Relaxed surfaces of Sc3MoO6 (R-3)

Miller indices refer to the conventional cell with roughly a = 9.0 Å, c = 10.6 Å. A slab's termination, or an adsorbate's site, needn't be the most stable one. Unless it was free, the lattice is the bulk crystal's, which may come from another functional.

A (21-31) slab with O2H added as an adsorbate (HMo12O74Sc36, net moment 1 μB), relaxed in r2SCAN+U with the first 39 atoms held:
123
Lattice="12.4524 0 0 5.7577 13.7739 0 0 0 23.3352" pbc="T T F"
Mo 5.841 7.883 6.12
O 12.563 5.827 6.361
O 6.165 6.026 6.483
O 9.662 7.52 6.749
O 4.04 7.792 6.748
O 10.973 12.475 6.941
O 3.306 4.332 6.97
O 9.469 4.488 7.047
O 17.214 12.528 6.975
O 2.34 0.587 7.096
O 8.587 0.617 7.094
O 6.731 9.342 7.098
O 5.326 1.817 7.155
O 11.586 1.911 7.19
Sc 10.873 6.008 7.287
Sc 6.515 0.18 7.371
Sc 0.291 0.251 7.41
Sc 3.361 2.333 7.527
Sc 9.586 2.427 7.506
Sc 13.814 4.994 7.524
Mo 9.013 12.489 7.619
Mo 15.225 12.518 7.603
Sc 7.615 5.122 7.699
Sc 4.378 5.825 7.739
Sc 8.636 8.616 7.849
Sc 14.84 8.625 7.841
O 12.895 9.103 7.903
Sc 5.525 10.848 7.947
O 15.823 10.454 8.019
Sc 11.74 10.77 7.973
O 9.599 10.462 8.085
O 13.224 12.192 8.35
O 14.84 6.543 8.361
O 6.992 12.203 8.402
O 7.942 3.194 8.611
O 1.716 3.138 8.659
O 12.026 4.795 8.723
O 7.754 6.814 8.73
O 5.744 4.704 8.791
Mo 5.978 2.661 8.976
Mo 12.185 2.742 9.055
O 6.311 0.607 9.372
O 12.541 0.675 9.404
O 10.956 7.104 9.366
O 10.205 2.121 9.483
O 4.008 2.162 9.508
O 15.551 12.64 9.618
O 9.321 12.699 9.615
O 4.839 6.897 9.783
O 5.331 10.058 9.82
O 14.679 8.766 9.897
Sc 12.464 8.371 9.966
O 8.431 8.834 10.024
O 11.528 10.348 9.965
Sc 6.379 8.117 10.24
Sc 15.642 10.542 10.206
Sc 13.444 13.059 10.247
Sc 9.402 10.593 10.273
Sc 7.242 13.123 10.271
Mo 9.072 6.793 10.355
Mo 15.267 6.776 10.419
Sc 10.792 0.437 10.575
Sc 4.56 0.454 10.556
Sc 2.396 3.005 10.614
Sc 8.651 2.955 10.569
Sc 11.729 5.386 10.641
O 9.601 4.734 10.725
O 6.574 3.297 10.906
O 3.41 4.784 10.928
Sc 5.601 5.169 10.886
O 12.754 3.475 11.007
O 13.251 6.673 11.052
O 8.69 0.823 11.225
O 2.49 0.881 11.219
O 13.972 11.313 11.306
O 7.172 6.469 11.421
O 7.845 11.415 11.36
O 11.669 12.832 11.447
O 5.484 12.854 11.413
Mo 5.866 10.81 11.776
O 10.436 6.727 11.92
Mo 12.016 10.809 11.942
O 12.325 8.885 12.038
O 6.016 8.758 12.107
O 16.324 10.413 12.161
O 10.125 10.288 12.252
O 4.854 1.341 12.444
O 11.054 1.339 12.457
O 3.248 7.009 12.459
Sc 6.318 2.779 12.845
O 2.268 3.088 12.776
O 8.438 3.151 12.767
Sc 9.409 5.048 12.838
O 5.201 4.457 12.944
Sc 12.568 2.713 12.986
Sc 3.225 4.925 13.006
Sc 13.626 7.685 13.135
Mo 2.84 1.054 13.219
Mo 9.041 1.086 13.215
Sc 4.21 8.551 13.312
Sc 8.445 11.16 13.347
Sc 14.712 11.175 13.264
O 11.244 4.372 13.354
Sc 10.248 8.105 13.354
Sc 17.736 13.287 13.401
Sc 11.489 13.401 13.412
Sc 7.157 7.688 13.539
O 6.437 11.63 13.633
O 12.649 11.644 13.591
O 15.657 12.95 13.705
O 0.879 0.921 13.794
O 9.487 12.95 13.763
O 7.068 1.053 13.878
O 8.476 9.203 13.859
O 14.74 9.224 13.873
O 14.064 5.799 14.034
O 8.853 6.55 13.955
O 11.903 7.398 14.303
O 5.484 7.744 14.486
Mo 12.288 5.417 14.69
O 12.708 3.37 15.052
O 1.514 3.102 15.731
H 1.276 2.285 16.192

A (21-31) slab with O2H added as an adsorbate (HMo12O74Sc36, net moment 3 μB), relaxed in r2SCAN+U with the first 39 atoms held:
123
Lattice="12.4524 0 0 5.7577 13.7739 0 0 0 23.3352" pbc="T T F"
Mo 5.841 7.883 6.12
O 12.563 5.827 6.361
O 6.165 6.026 6.483
O 9.662 7.52 6.749
O 4.04 7.792 6.748
O 10.973 12.475 6.941
O 3.306 4.332 6.97
O 9.469 4.488 7.047
O 17.214 12.528 6.975
O 2.34 0.587 7.096
O 8.587 0.617 7.094
O 6.731 9.342 7.098
O 5.326 1.817 7.155
O 11.586 1.911 7.19
Sc 10.873 6.008 7.287
Sc 6.515 0.18 7.371
Sc 0.291 0.251 7.41
Sc 3.361 2.333 7.527
Sc 9.586 2.427 7.506
Sc 13.814 4.994 7.524
Mo 9.013 12.489 7.619
Mo 15.225 12.518 7.603
Sc 7.615 5.122 7.699
Sc 4.378 5.825 7.739
Sc 8.636 8.616 7.849
Sc 14.84 8.625 7.841
O 12.895 9.103 7.903
Sc 5.525 10.848 7.947
O 15.823 10.454 8.019
Sc 11.74 10.77 7.973
O 9.599 10.462 8.085
O 13.224 12.192 8.35
O 14.84 6.543 8.361
O 6.992 12.203 8.402
O 7.942 3.194 8.611
O 1.716 3.138 8.659
O 12.026 4.795 8.723
O 7.754 6.814 8.73
O 5.744 4.704 8.791
Mo 5.979 2.662 8.977
Mo 12.182 2.739 9.047
O 6.311 0.617 9.362
O 12.547 0.682 9.402
O 10.925 7.079 9.433
O 10.21 2.134 9.479
O 4.006 2.165 9.517
O 9.33 12.715 9.621
O 15.582 12.653 9.602
O 4.815 6.896 9.776
O 5.333 10.071 9.825
Sc 12.456 8.388 9.948
O 14.668 8.774 9.908
O 11.473 10.258 9.919
O 8.417 8.826 10.033
Sc 6.355 8.131 10.246
Sc 15.645 10.558 10.227
Sc 13.467 13.09 10.247
Sc 9.389 10.595 10.252
Sc 7.248 13.122 10.273
Mo 9.022 6.781 10.416
Mo 15.252 6.779 10.413
Sc 10.799 0.435 10.568
Sc 4.584 0.46 10.587
Sc 2.404 2.992 10.603
Sc 8.655 2.961 10.58
Sc 11.692 5.42 10.585
O 9.624 4.735 10.797
O 6.571 3.298 10.915
O 3.37 4.782 10.921
Sc 5.58 5.164 10.885
O 12.715 3.48 11.01
O 13.23 6.668 11.025
O 8.719 0.839 11.215
O 2.471 0.895 11.233
O 14.04 11.382 11.315
O 7.117 6.472 11.402
O 7.837 11.422 11.358
O 5.498 12.874 11.433
O 11.74 12.933 11.472
Mo 5.865 10.815 11.787
Mo 12.066 10.887 11.856
O 12.283 8.841 12.044
O 10.293 6.743 12.11
O 6.022 8.76 12.112
O 10.102 10.355 12.222
O 16.331 10.416 12.174
O 11.06 1.364 12.438
O 4.827 1.359 12.482
O 3.215 7.006 12.472
O 2.231 3.087 12.803
O 8.446 3.1 12.751
Sc 12.545 2.711 12.894
Sc 6.302 2.784 12.862
O 5.139 4.45 12.924
Sc 3.181 4.926 12.989
Sc 9.386 4.954 12.975
Sc 13.669 7.705 13.065
Sc 10.423 8.438 13.133
Mo 2.829 1.034 13.231
Mo 9.037 1.07 13.217
Sc 4.227 8.563 13.308
Sc 8.459 11.133 13.33
Sc 14.683 11.214 13.308
Sc 17.754 13.303 13.425
Sc 11.536 13.372 13.463
Sc 7.166 7.558 13.553
O 6.461 11.642 13.644
O 11.326 4.261 13.707
O 12.718 11.73 13.68
O 9.465 12.931 13.737
O 15.704 12.968 13.729
O 0.839 1.02 13.842
O 8.582 9.068 13.792
O 7.077 1.078 13.889
O 13.869 5.75 13.906
O 14.737 9.212 13.853
O 8.383 6.049 14.093
O 11.907 7.493 14.359
O 5.478 7.738 14.479
Mo 12.13 5.666 14.749
O 12.551 5.162 16.496
O 13.929 4.591 16.711
H 14.242 5.209 17.386

A (21-31) slab with O2H added as an adsorbate (HMo12O74Sc36, net moment 1 μB), relaxed in r2SCAN+U with the first 39 atoms held:
123
Lattice="12.4524 0 0 5.7577 13.7739 0 0 0 23.3352" pbc="T T F"
Mo 5.841 7.883 6.12
O 12.563 5.827 6.361
O 6.165 6.026 6.483
O 9.662 7.52 6.749
O 4.04 7.792 6.748
O 10.973 12.475 6.941
O 3.306 4.332 6.97
O 9.469 4.488 7.047
O 17.214 12.528 6.975
O 2.34 0.587 7.096
O 8.587 0.617 7.094
O 6.731 9.342 7.098
O 5.326 1.817 7.155
O 11.586 1.911 7.19
Sc 10.873 6.008 7.287
Sc 6.515 0.18 7.371
Sc 0.291 0.251 7.41
Sc 3.361 2.333 7.527
Sc 9.586 2.427 7.506
Sc 13.814 4.994 7.524
Mo 9.013 12.489 7.619
Mo 15.225 12.518 7.603
Sc 7.615 5.122 7.699
Sc 4.378 5.825 7.739
Sc 8.636 8.616 7.849
Sc 14.84 8.625 7.841
O 12.895 9.103 7.903
Sc 5.525 10.848 7.947
O 15.823 10.454 8.019
Sc 11.74 10.77 7.973
O 9.599 10.462 8.085
O 13.224 12.192 8.35
O 14.84 6.543 8.361
O 6.992 12.203 8.402
O 7.942 3.194 8.611
O 1.716 3.138 8.659
O 12.026 4.795 8.723
O 7.754 6.814 8.73
O 5.744 4.704 8.791
Mo 5.982 2.661 8.978
Mo 12.182 2.74 9.044
O 6.311 0.616 9.362
O 12.547 0.681 9.401
O 10.933 7.079 9.432
O 10.211 2.136 9.479
O 4.007 2.164 9.516
O 9.33 12.714 9.622
O 15.581 12.655 9.603
O 4.811 6.898 9.774
O 5.328 10.078 9.828
O 14.666 8.771 9.91
O 11.474 10.255 9.922
Sc 12.455 8.388 9.955
O 8.414 8.827 10.03
Sc 6.352 8.135 10.243
Sc 15.643 10.558 10.227
Sc 13.468 13.093 10.248
Sc 9.388 10.594 10.254
Sc 7.247 13.122 10.272
Mo 9.021 6.779 10.409
Mo 15.249 6.776 10.415
Sc 10.8 0.439 10.569
Sc 4.584 0.46 10.588
Sc 2.406 2.99 10.6
Sc 8.664 2.969 10.586
Sc 11.693 5.418 10.593
O 9.638 4.736 10.804
O 6.582 3.298 10.915
O 3.383 4.78 10.918
Sc 5.591 5.166 10.876
O 12.727 3.482 10.999
O 13.232 6.664 11.055
O 8.721 0.842 11.218
O 2.473 0.896 11.232
O 14.039 11.385 11.318
O 7.11 6.483 11.391
O 7.831 11.42 11.357
O 5.499 12.879 11.437
O 11.741 12.934 11.472
Mo 5.859 10.818 11.793
Mo 12.064 10.889 11.861
O 10.28 6.76 12.083
O 6.009 8.761 12.109
O 12.286 8.844 12.058
O 10.099 10.358 12.223
O 16.324 10.411 12.179
O 11.064 1.376 12.438
O 4.831 1.364 12.483
O 3.187 6.992 12.482
O 2.24 3.091 12.801
O 8.468 3.11 12.758
Sc 12.542 2.743 12.887
Sc 6.322 2.787 12.861
O 5.158 4.452 12.925
Sc 3.211 4.914 12.981
Sc 9.45 4.965 12.995
Sc 13.648 7.695 13.077
Sc 10.409 8.425 13.13
Mo 2.827 1.036 13.23
Mo 9.046 1.077 13.217
Sc 4.215 8.552 13.303
Sc 8.457 11.134 13.328
Sc 14.683 11.216 13.306
Sc 17.761 13.319 13.426
Sc 7.162 7.55 13.541
Sc 11.537 13.379 13.461
O 6.46 11.652 13.646
O 11.41 4.336 13.666
O 12.719 11.735 13.684
O 9.466 12.936 13.741
O 15.709 12.97 13.728
O 8.568 9.072 13.791
O 0.841 1.041 13.858
O 7.083 1.082 13.89
O 14.718 9.202 13.851
O 13.94 5.69 14.027
O 8.394 6.059 14.072
O 11.859 7.434 14.321
O 5.468 7.722 14.466
Mo 12.251 5.661 14.899
O 12.057 5.146 16.749
O 12.988 6.263 17.025
H 12.391 6.908 17.439

A (21-31) slab with O2H added as an adsorbate (HMo12O74Sc36, net moment 3 μB), relaxed in r2SCAN+U with the first 39 atoms held:
123
Lattice="12.4524 0 0 5.7577 13.7739 0 0 0 23.3352" pbc="T T F"
Mo 5.841 7.883 6.12
O 12.563 5.827 6.361
O 6.165 6.026 6.483
O 9.662 7.52 6.749
O 4.04 7.792 6.748
O 10.973 12.475 6.941
O 3.306 4.332 6.97
O 9.469 4.488 7.047
O 17.214 12.528 6.975
O 2.34 0.587 7.096
O 8.587 0.617 7.094
O 6.731 9.342 7.098
O 5.326 1.817 7.155
O 11.586 1.911 7.19
Sc 10.873 6.008 7.287
Sc 6.515 0.18 7.371
Sc 0.291 0.251 7.41
Sc 3.361 2.333 7.527
Sc 9.586 2.427 7.506
Sc 13.814 4.994 7.524
Mo 9.013 12.489 7.619
Mo 15.225 12.518 7.603
Sc 7.615 5.122 7.699
Sc 4.378 5.825 7.739
Sc 8.636 8.616 7.849
Sc 14.84 8.625 7.841
O 12.895 9.103 7.903
Sc 5.525 10.848 7.947
O 15.823 10.454 8.019
Sc 11.74 10.77 7.973
O 9.599 10.462 8.085
O 13.224 12.192 8.35
O 14.84 6.543 8.361
O 6.992 12.203 8.402
O 7.942 3.194 8.611
O 1.716 3.138 8.659
O 12.026 4.795 8.723
O 7.754 6.814 8.73
O 5.744 4.704 8.791
Mo 5.978 2.658 8.977
Mo 12.187 2.743 9.049
O 6.304 0.601 9.378
O 12.541 0.669 9.404
O 10.944 7.095 9.354
O 10.207 2.126 9.485
O 4.008 2.152 9.508
O 15.561 12.644 9.612
O 9.318 12.684 9.621
O 4.837 6.899 9.791
O 5.335 10.068 9.832
Sc 12.46 8.363 9.887
O 14.696 8.768 9.886
O 11.516 10.304 9.945
O 8.424 8.85 10.029
Sc 15.657 10.546 10.213
Sc 13.446 13.05 10.249
Mo 9.064 6.817 10.347
Sc 6.378 8.123 10.254
Sc 9.45 10.579 10.322
Sc 7.243 13.104 10.273
Mo 15.262 6.777 10.419
Sc 4.561 0.436 10.545
Sc 10.796 0.434 10.57
Sc 2.396 2.999 10.61
Sc 8.656 2.963 10.565
O 9.593 4.762 10.714
Sc 11.716 5.384 10.668
O 6.575 3.299 10.903
O 3.403 4.783 10.93
Sc 5.596 5.17 10.883
O 12.769 3.469 10.984
O 13.241 6.673 11.047
O 8.685 0.832 11.222
O 2.472 0.882 11.212
O 14.012 11.356 11.315
O 7.17 6.465 11.43
O 7.871 11.41 11.394
O 11.662 12.764 11.448
O 5.493 12.857 11.43
Mo 5.874 10.812 11.798
O 10.389 6.826 11.924
O 12.485 8.973 11.912
Mo 12.081 10.766 11.971
O 6.004 8.753 12.123
O 16.33 10.417 12.181
O 4.85 1.329 12.422
O 11.061 1.343 12.449
O 10.149 10.202 12.362
O 3.237 7.007 12.461
Sc 6.32 2.781 12.837
O 2.257 3.085 12.792
O 8.444 3.173 12.76
Sc 9.373 5.086 12.799
Sc 12.541 2.733 12.948
O 5.193 4.452 12.942
Sc 3.216 4.921 13.005
O 11.276 4.483 13.146
Sc 13.641 7.66 13.122
Mo 2.835 1.036 13.206
Mo 9.044 1.095 13.211
Sc 4.184 8.564 13.316
Sc 14.665 11.174 13.251
Sc 10.149 8.129 13.418
Sc 8.449 11.148 13.378
Sc 17.728 13.295 13.419
Sc 11.48 13.416 13.422
Sc 7.105 7.678 13.572
O 6.437 11.648 13.649
O 12.562 11.683 13.625
O 15.645 12.959 13.689
O 9.473 12.959 13.77
O 0.876 0.95 13.859
O 7.066 1.07 13.865
O 8.387 9.202 13.927
O 14.714 9.217 13.862
O 14.041 5.787 14.03
O 8.823 6.548 13.982
O 11.9 7.439 14.234
O 5.433 7.739 14.504
Mo 12.23 5.43 14.627
O 12.412 3.358 14.992
H 1.072 1.955 15.483
O 13.46 2.856 15.865

A (21-31) slab with O2H added as an adsorbate (HMo12O74Sc36, net moment 1 μB), relaxed in r2SCAN+U with the first 39 atoms held:
123
Lattice="12.4524 0 0 5.7577 13.7739 0 0 0 23.3352" pbc="T T F"
Mo 5.841 7.883 6.12
O 12.563 5.827 6.361
O 6.165 6.026 6.483
O 9.662 7.52 6.749
O 4.04 7.792 6.748
O 10.973 12.475 6.941
O 3.306 4.332 6.97
O 9.469 4.488 7.047
O 17.214 12.528 6.975
O 2.34 0.587 7.096
O 8.587 0.617 7.094
O 6.731 9.342 7.098
O 5.326 1.817 7.155
O 11.586 1.911 7.19
Sc 10.873 6.008 7.287
Sc 6.515 0.18 7.371
Sc 0.291 0.251 7.41
Sc 3.361 2.333 7.527
Sc 9.586 2.427 7.506
Sc 13.814 4.994 7.524
Mo 9.013 12.489 7.619
Mo 15.225 12.518 7.603
Sc 7.615 5.122 7.699
Sc 4.378 5.825 7.739
Sc 8.636 8.616 7.849
Sc 14.84 8.625 7.841
O 12.895 9.103 7.903
Sc 5.525 10.848 7.947
O 15.823 10.454 8.019
Sc 11.74 10.77 7.973
O 9.599 10.462 8.085
O 13.224 12.192 8.35
O 14.84 6.543 8.361
O 6.992 12.203 8.402
O 7.942 3.194 8.611
O 1.716 3.138 8.659
O 12.026 4.795 8.723
O 7.754 6.814 8.73
O 5.744 4.704 8.791
Mo 5.978 2.66 8.975
Mo 12.187 2.744 9.055
O 6.313 0.608 9.372
O 12.546 0.676 9.401
O 10.953 7.106 9.361
O 10.206 2.124 9.481
O 4.007 2.16 9.509
O 15.554 12.64 9.616
O 9.323 12.699 9.615
O 4.838 6.894 9.787
O 5.333 10.051 9.818
O 14.681 8.765 9.897
Sc 12.463 8.364 9.959
O 8.427 8.839 10.021
O 11.528 10.349 9.964
Sc 6.38 8.113 10.238
Sc 15.643 10.542 10.205
Sc 13.45 13.063 10.246
Mo 9.073 6.801 10.346
Sc 9.406 10.591 10.273
Sc 7.244 13.122 10.266
Mo 15.265 6.775 10.419
Sc 10.797 0.44 10.568
Sc 4.564 0.454 10.554
Sc 2.389 2.998 10.62
Sc 8.654 2.957 10.566
O 9.598 4.744 10.713
Sc 11.727 5.372 10.662
O 6.575 3.295 10.906
O 3.403 4.782 10.929
Sc 5.6 5.165 10.887
O 12.759 3.461 11.014
O 13.249 6.668 11.05
O 8.693 0.826 11.226
O 2.487 0.88 11.22
O 13.982 11.321 11.307
O 7.177 6.463 11.425
O 7.852 11.416 11.361
O 5.489 12.845 11.401
O 11.672 12.83 11.445
Mo 5.874 10.804 11.77
O 10.421 6.761 11.912
Mo 12.029 10.811 11.936
O 12.352 8.894 12.025
O 6.017 8.752 12.108
O 16.33 10.413 12.16
O 10.131 10.273 12.258
O 4.854 1.336 12.445
O 11.07 1.332 12.439
O 3.242 7.013 12.461
Sc 6.322 2.777 12.843
O 2.278 3.08 12.792
O 8.447 3.161 12.76
Sc 9.392 5.068 12.814
O 5.196 4.455 12.942
Sc 12.555 2.733 13.024
Sc 3.219 4.924 12.998
Sc 13.634 7.695 13.132
Mo 2.842 1.032 13.217
Mo 9.065 1.101 13.213
O 11.262 4.442 13.249
Sc 10.236 8.135 13.345
Sc 4.212 8.554 13.311
Sc 8.449 11.161 13.346
Sc 14.722 11.184 13.263
Sc 17.741 13.282 13.382
Sc 11.503 13.402 13.41
Sc 7.156 7.687 13.542
O 6.442 11.627 13.627
O 12.658 11.645 13.588
O 15.673 12.956 13.706
O 0.888 0.907 13.836
O 9.495 12.945 13.763
O 7.079 1.057 13.866
O 8.465 9.208 13.865
O 14.746 9.23 13.873
O 14.046 5.797 14.033
O 8.855 6.556 13.959
O 11.896 7.441 14.297
O 5.485 7.745 14.488
Mo 12.241 5.461 14.652
O 12.92 3.474 15.031
O 11.771 2.589 15.304
H 12.279 1.788 15.521

A (21-31) slab with O2H added as an adsorbate (HMo12O74Sc36, net moment 1 μB), relaxed in r2SCAN+U with the first 39 atoms held:
123
Lattice="12.4524 0 0 5.7577 13.7739 0 0 0 23.3352" pbc="T T F"
Mo 5.841 7.883 6.12
O 12.563 5.827 6.361
O 6.165 6.026 6.483
O 9.662 7.52 6.749
O 4.04 7.792 6.748
O 10.973 12.475 6.941
O 3.306 4.332 6.97
O 9.469 4.488 7.047
O 17.214 12.528 6.975
O 2.34 0.587 7.096
O 8.587 0.617 7.094
O 6.731 9.342 7.098
O 5.326 1.817 7.155
O 11.586 1.911 7.19
Sc 10.873 6.008 7.287
Sc 6.515 0.18 7.371
Sc 0.291 0.251 7.41
Sc 3.361 2.333 7.527
Sc 9.586 2.427 7.506
Sc 13.814 4.994 7.524
Mo 9.013 12.489 7.619
Mo 15.225 12.518 7.603
Sc 7.615 5.122 7.699
Sc 4.378 5.825 7.739
Sc 8.636 8.616 7.849
Sc 14.84 8.625 7.841
O 12.895 9.103 7.903
Sc 5.525 10.848 7.947
O 15.823 10.454 8.019
Sc 11.74 10.77 7.973
O 9.599 10.462 8.085
O 13.224 12.192 8.35
O 14.84 6.543 8.361
O 6.992 12.203 8.402
O 7.942 3.194 8.611
O 1.716 3.138 8.659
O 12.026 4.795 8.723
O 7.754 6.814 8.73
O 5.744 4.704 8.791
Mo 5.979 2.661 8.975
Mo 12.187 2.744 9.048
O 6.314 0.608 9.373
O 12.541 0.673 9.402
O 10.954 7.106 9.363
O 10.207 2.123 9.484
O 4.008 2.159 9.508
O 15.557 12.641 9.617
O 9.32 12.701 9.616
O 4.838 6.897 9.788
O 5.332 10.062 9.824
O 14.682 8.764 9.897
Sc 12.463 8.364 9.964
O 8.422 8.843 10.02
O 11.528 10.347 9.965
Sc 6.377 8.119 10.244
Sc 15.644 10.54 10.207
Sc 13.451 13.06 10.247
Mo 9.07 6.805 10.345
Sc 9.404 10.593 10.276
Sc 7.242 13.122 10.268
Mo 15.265 6.774 10.421
Sc 10.797 0.435 10.572
Sc 4.566 0.452 10.552
Sc 2.398 3.005 10.613
Sc 8.654 2.958 10.565
O 9.592 4.748 10.71
Sc 11.724 5.377 10.666
O 6.576 3.296 10.906
O 3.407 4.782 10.933
Sc 5.6 5.169 10.888
O 12.77 3.467 10.988
O 13.249 6.669 11.055
O 8.697 0.825 11.228
O 2.48 0.887 11.22
O 13.983 11.32 11.307
O 7.174 6.469 11.427
O 7.85 11.419 11.365
O 11.673 12.83 11.444
O 5.494 12.863 11.426
Mo 5.87 10.816 11.78
O 10.415 6.767 11.91
Mo 12.028 10.807 11.937
O 12.347 8.892 12.034
O 6.02 8.763 12.111
O 16.328 10.412 12.162
O 10.129 10.283 12.258
O 4.855 1.337 12.441
O 11.071 1.34 12.453
O 3.247 7.006 12.463
Sc 6.324 2.779 12.843
O 2.264 3.082 12.796
O 8.449 3.16 12.763
Sc 9.394 5.071 12.81
O 5.2 4.453 12.944
Sc 12.551 2.728 12.956
Sc 3.221 4.924 13.009
Sc 13.627 7.678 13.143
Mo 2.851 1.039 13.212
Mo 9.055 1.094 13.216
O 11.285 4.453 13.186
Sc 4.21 8.551 13.312
Sc 14.721 11.178 13.266
Sc 10.246 8.117 13.363
Sc 8.453 11.16 13.35
Sc 17.745 13.296 13.417
Sc 11.503 13.397 13.409
Sc 7.158 7.692 13.544
O 6.445 11.641 13.637
O 12.658 11.645 13.589
O 15.672 12.956 13.702
O 9.495 12.952 13.761
O 0.891 0.942 13.862
O 7.077 1.054 13.865
O 8.472 9.208 13.87
O 14.744 9.224 13.873
O 14.053 5.785 14.037
O 8.855 6.553 13.959
O 11.908 7.398 14.293
O 5.486 7.744 14.485
Mo 12.257 5.397 14.659
O 12.443 3.326 15.012
H 1.096 1.916 15.481
O 13.494 2.812 15.873

A (21-31) slab with OH added as an adsorbate (HMo12O73Sc36, net moment 1 μB), relaxed in r2SCAN+U with the first 39 atoms held:
122
Lattice="12.4524 0 0 5.7577 13.7739 0 0 0 23.3352" pbc="T T F"
Mo 5.841 7.883 6.12
O 12.563 5.827 6.361
O 6.165 6.026 6.483
O 9.662 7.52 6.749
O 4.04 7.792 6.748
O 10.973 12.475 6.941
O 3.306 4.332 6.97
O 9.469 4.488 7.047
O 17.214 12.528 6.975
O 2.34 0.587 7.096
O 8.587 0.617 7.094
O 6.731 9.342 7.098
O 5.326 1.817 7.155
O 11.586 1.911 7.19
Sc 10.873 6.008 7.287
Sc 6.515 0.18 7.371
Sc 0.291 0.251 7.41
Sc 3.361 2.333 7.527
Sc 9.586 2.427 7.506
Sc 13.814 4.994 7.524
Mo 9.013 12.489 7.619
Mo 15.225 12.518 7.603
Sc 7.615 5.122 7.699
Sc 4.378 5.825 7.739
Sc 8.636 8.616 7.849
Sc 14.84 8.625 7.841
O 12.895 9.103 7.903
Sc 5.525 10.848 7.947
O 15.823 10.454 8.019
Sc 11.74 10.77 7.973
O 9.599 10.462 8.085
O 13.224 12.192 8.35
O 14.84 6.543 8.361
O 6.992 12.203 8.402
O 7.942 3.194 8.611
O 1.716 3.138 8.659
O 12.026 4.795 8.723
O 7.754 6.814 8.73
O 5.744 4.704 8.791
Mo 5.978 2.66 8.98
Mo 12.182 2.741 9.043
O 6.308 0.616 9.36
O 12.55 0.685 9.405
O 10.934 7.082 9.432
O 10.211 2.136 9.48
O 4.002 2.162 9.516
O 9.328 12.709 9.619
O 15.583 12.656 9.6
O 4.813 6.896 9.774
O 5.329 10.066 9.823
O 14.667 8.771 9.909
O 11.476 10.26 9.919
Sc 12.463 8.393 9.955
O 8.42 8.823 10.031
Sc 6.356 8.128 10.24
Sc 9.39 10.592 10.25
Sc 15.642 10.558 10.225
Sc 13.463 13.097 10.245
Sc 7.26 13.132 10.282
Mo 9.025 6.779 10.414
Mo 15.25 6.775 10.417
Sc 10.799 0.434 10.56
Sc 4.564 0.455 10.587
Sc 2.415 2.984 10.607
Sc 8.65 2.962 10.581
Sc 11.688 5.434 10.585
O 9.626 4.73 10.798
O 6.568 3.291 10.921
O 3.38 4.781 10.929
Sc 5.588 5.166 10.88
O 12.717 3.487 11.004
O 13.233 6.661 11.057
O 8.73 0.839 11.214
O 2.479 0.877 11.27
O 7.831 11.414 11.349
O 14.041 11.391 11.316
O 7.122 6.477 11.395
O 5.49 12.865 11.425
O 11.738 12.947 11.473
Mo 5.863 10.807 11.779
Mo 12.066 10.899 11.855
O 12.303 8.858 12.04
O 10.304 6.739 12.094
O 6.018 8.755 12.106
O 10.106 10.361 12.218
O 16.328 10.416 12.172
O 4.784 1.383 12.454
O 11.08 1.352 12.453
O 3.209 7.015 12.473
O 2.232 3.121 12.808
O 8.445 3.099 12.754
Sc 12.535 2.731 12.856
Sc 6.296 2.795 12.877
O 5.168 4.481 12.917
Sc 3.223 4.943 13.007
Sc 9.414 4.944 12.979
Sc 13.667 7.732 13.09
Sc 10.428 8.433 13.131
Mo 9.038 1.073 13.214
Mo 2.884 1.144 13.335
Sc 4.233 8.564 13.308
Sc 8.463 11.141 13.313
Sc 14.682 11.223 13.305
Sc 17.76 13.285 13.398
Sc 7.176 7.554 13.544
Sc 11.52 13.376 13.46
O 6.455 11.639 13.639
O 0.949 0.997 13.733
O 11.327 4.215 13.722
O 12.715 11.745 13.681
O 9.452 12.949 13.692
O 15.718 12.968 13.727
O 8.577 9.072 13.779
O 7.071 1.077 13.858
O 14.739 9.227 13.861
O 14.001 5.772 14.074
O 8.406 6.054 14.08
O 11.878 7.535 14.349
O 5.485 7.733 14.471
Mo 12.204 5.678 14.712
O 3.647 1.681 15.03
H 3.807 0.953 15.642
